Relaxed surfaces of GaMn4Se8 (F-43m)

Miller indices refer to the conventional cell with roughly a = 10.4 Å. A slab's termination, or an adsorbate's site, needn't be the most stable one. Unless it was free, the lattice is the bulk crystal's, which may come from another functional.

A (100) slab (2 Ga, 8 Mn and 16 Se atoms, net moment 30 μB), relaxed in r2SCAN+rVV10:
26
Lattice="7.3617 0 0 0 7.3617 0 0 0 22.2769" pbc="T T F"
Se 1.973 0 6.987
Se 5.389 0 6.987
Se 2.035 3.681 7.323
Se 5.326 3.681 7.323
Mn 3.681 1.81 7.538
Mn 3.681 5.552 7.538
Ga 0 0 8.409
Mn 1.977 3.681 9.809
Mn 5.385 3.681 9.809
Se 0 1.99 9.874
Se 0 5.371 9.874
Se 3.681 1.883 10.054
Se 3.681 5.479 10.054
Se 1.798 0 12.222
Se 5.563 0 12.222
Se 1.69 3.681 12.403
Se 5.671 3.681 12.403
Mn 0 1.704 12.468
Mn 0 5.657 12.468
Ga 3.681 3.681 13.867
Mn 1.871 0 14.739
Mn 5.49 0 14.739
Se 0 1.645 14.954
Se 0 5.716 14.954
Se 3.681 1.708 15.29
Se 3.681 5.654 15.29

A (311) slab (4 Ga, 16 Mn and 32 Se atoms, net moment 60 μB), relaxed in r2SCAN+rVV10 with the first 18 atoms held:
52
Lattice="7.3617 0 0 -3.6809 12.208 0 0 0 27.5138" pbc="T T F"
Mn 0 10.945 11.74
Se 1.974 0.595 12.412
Se 5.388 0.595 12.412
Se 0 6.69 12.492
Se 3.681 6.739 12.64
Mn -1.713 8.362 13.201
Mn 1.713 8.362 13.201
Mn 3.681 2.296 13.418
Ga 0 0 13.675
Se 0 9.973 14.039
Se 1.867 3.876 14.084
Se 5.495 3.876 14.084
Se 3.681 9.828 14.096
Mn 3.681 5.396 14.879
Se 3.681 1.141 15.631
Se -1.974 7.254 15.551
Se 1.974 7.254 15.551
Se 0 1.19 15.779
Mn 0 1.486 7.491
Se 1.852 2.965 7.887
Se 5.509 2.965 7.887
Mn 0 4.413 8.855
Se -1.714 6.285 9.098
Se 1.714 6.285 9.098
Se 0 0.007 9.394
Se 3.681 0.121 9.539
Mn 1.783 1.706 10.099
Mn 5.579 1.706 10.099
Mn 0 7.728 10.273
Ga 3.681 5.665 10.427
Se -1.737 9.388 10.898
Se 1.737 9.388 10.898
Se 3.681 3.258 11
Se 0 3.196 11.055
Mn 1.916 2.807 16.386
Mn 5.445 2.807 16.386
Mn 3.681 8.943 16.522
Ga 0 6.618 16.853
Se -1.89 10.609 17.043
Se 1.89 10.609 17.043
Se 3.681 4.383 17.146
Se 0 4.26 17.31
Mn 3.681 12.073 18.013
Se 1.716 1.617 18.73
Se 5.645 1.617 18.73
Se 3.681 7.836 18.751
Ga 3.681 0.348 18.944
Se 0 7.68 19.025
Mn -1.833 9.41 19.277
Mn 1.833 9.41 19.277
Se 3.681 10.811 20.191
Se 0 10.731 20.45

A (210) slab (5 Ga, 20 Mn and 40 Se atoms, net moment 75 μB), relaxed in r2SCAN+rVV10:
65
Lattice="10.411 0 0 -5.2055 11.6399 0 0 0 27.3369" pbc="T T F"
Se 1.447 8.891 7.242
Se 6.231 8.961 7.509
Mn 3.76 9.04 7.845
Se -1.452 11.311 8.283
Se 4.03 11.311 8.682
Mn -3.906 11.092 8.796
Ga -0.05 9.424 8.998
Se 1.431 1.9 9.308
Se -1.434 7.499 9.566
Se 6.38 1.747 9.694
Mn 3.898 1.626 9.836
Se 4.054 7.616 9.806
Mn 6.517 7.95 9.755
Se -1.398 4.221 10.568
Se 4.059 3.95 10.706
Mn 4.014 9.939 10.803
Mn 6.536 3.85 10.972
Se 1.371 9.94 10.969
Se -3.903 10.044 11.103
Ga 0.015 2.391 11.222
Se 6.63 6.32 11.741
Mn 6.395 0.656 11.946
Mn -1.197 6.44 11.911
Se 1.298 6.448 11.942
Se 8.99 0.523 12.005
Se 3.921 0.509 12.101
Mn 3.996 2.84 12.949
Se 1.419 3.001 13.129
Se 3.811 8.855 13.13
Se 6.469 2.788 13.223
Se -1.275 8.616 13.159
Mn 1.198 8.608 13.169
Ga 5.263 6.984 13.668
Se -3.942 11.179 14.114
Se 3.811 5.113 14.207
Se -1.275 5.352 14.178
Mn 1.198 5.359 14.167
Se 1.419 10.966 14.208
Mn 3.996 11.128 14.388
Se 9.127 1.819 15.236
Se 3.785 1.805 15.332
Mn 1.189 1.672 15.391
Mn -1.197 7.528 15.426
Se 1.298 7.52 15.395
Se 6.63 7.648 15.596
Ga 0.015 11.576 16.115
Se 6.508 3.924 16.234
Se 1.371 4.028 16.368
Mn -3.875 10.118 16.365
Mn 4.014 4.029 16.534
Se 4.059 10.018 16.631
Se -1.398 9.747 16.769
Mn 9.103 0.702 17.501
Se 4.054 6.352 17.531
Se 1.175 0.581 17.643
Mn 6.517 6.018 17.582
Se -1.434 6.468 17.771
Se 6.637 0.428 18.029
Ga -0.05 4.544 18.339
Mn 6.505 2.876 18.541
Se 4.03 2.657 18.655
Se 8.959 2.657 19.054
Mn 3.76 4.928 19.492
Se 6.231 5.007 19.828
Se 1.447 5.077 20.095

A (211) slab (5 Ga, 20 Mn and 40 Se atoms, net moment 75 μB), relaxed in r2SCAN+rVV10 with the first 33 atoms held:
65
Lattice="7.3617 0 0 0 18.0324 0 0 0 26.884" pbc="T T F"
Se 3.681 3.593 11.243
Se 0 3.746 11.213
Ga 3.681 6.011 11.243
Se 3.681 12.805 11.243
Mn 3.681 17.125 11.243
Mn 0 8.317 11.39
Se 0 12.827 11.397
Se 1.974 0.806 12.229
Se 5.388 0.806 12.229
Mn 1.968 14.328 12.233
Mn 5.394 14.328 12.233
Se 1.814 9.757 12.321
Se 5.547 9.757 12.321
Se 3.681 15.768 13.338
Ga 0 0 13.369
Se 0 6.794 13.369
Mn 0 11.115 13.369
Se 0 15.615 13.369
Mn 3.681 2.306 13.515
Se 3.681 6.817 13.523
Se 1.867 3.746 14.446
Se 5.495 3.746 14.446
Mn 1.713 8.317 14.358
Mn 5.648 8.317 14.358
Se 1.707 12.827 14.354
Se 5.655 12.827 14.354
Se 3.681 0.783 15.494
Mn 3.681 5.104 15.494
Se 3.681 9.604 15.494
Se 0 9.757 15.464
Ga 3.681 12.022 15.494
Se 0 0.806 15.648
Mn 0 14.328 15.641
Mn 0 2.634 7.483
Se 1.855 4.011 8.132
Se 5.507 4.011 8.132
Se 0 0.81 9.072
Se 3.681 0.844 9.301
Mn 0 5.3 9.304
Mn 3.681 14.5 9.525
Se 1.73 7 10.024
Se 5.631 7 10.024
Mn 1.765 2.328 10.086
Mn 5.596 2.328 10.086
Se 1.782 15.831 10.181
Se 5.58 15.831 10.181
Ga 0 5.546 16.333
Se 1.983 6.797 16.45
Se 5.379 6.797 16.45
Se 1.795 15.879 16.42
Se 5.567 15.879 16.42
Mn 1.924 2.262 16.534
Mn 5.438 2.262 16.534
Se 3.681 3.71 17.539
Se 0 3.57 17.629
Se 0 12.845 17.629
Mn 0 17.147 17.623
Se 3.681 12.651 17.839
Mn 1.854 14.305 18.411
Mn 5.508 14.305 18.411
Se 1.717 0.712 18.642
Se 5.645 0.712 18.642
Ga 3.681 17.458 18.653
Se 0 15.526 19.548
Se 3.681 15.399 19.809

A (111) slab (2 Ga, 8 Mn and 16 Se atoms, net moment 30 μB), relaxed in r2SCAN+rVV10 with the first 10 atoms held:
26
Lattice="7.3617 0 0 -3.6809 6.3754 0 0 0 25.3945" pbc="T T F"
Se 1.974 1.14 11.438
Se 5.388 1.14 11.438
Se 3.681 4.096 11.438
Se 0 4.25 11.46
Ga 0 0 12.244
Mn 3.681 2.125 13.151
Se 3.681 0.03 14.508
Se 1.867 3.173 14.508
Se 5.495 3.173 14.508
Se 0 0 14.661
Mn 0 4.25 7.481
Se 0 2.07 8.498
Se -1.889 5.341 8.498
Se 1.889 5.341 8.498
Se 3.681 2.125 8.671
Mn -1.758 3.236 9.926
Mn 1.758 3.236 9.926
Mn 0 6.28 9.926
Mn 1.922 1.109 15.979
Mn 5.44 1.109 15.979
Mn 3.681 4.157 15.979
Ga 0 4.25 16.935
Se 3.681 2.125 17.42
Se 0 1.968 17.458
Se -1.976 5.391 17.458
Se 1.976 5.391 17.458
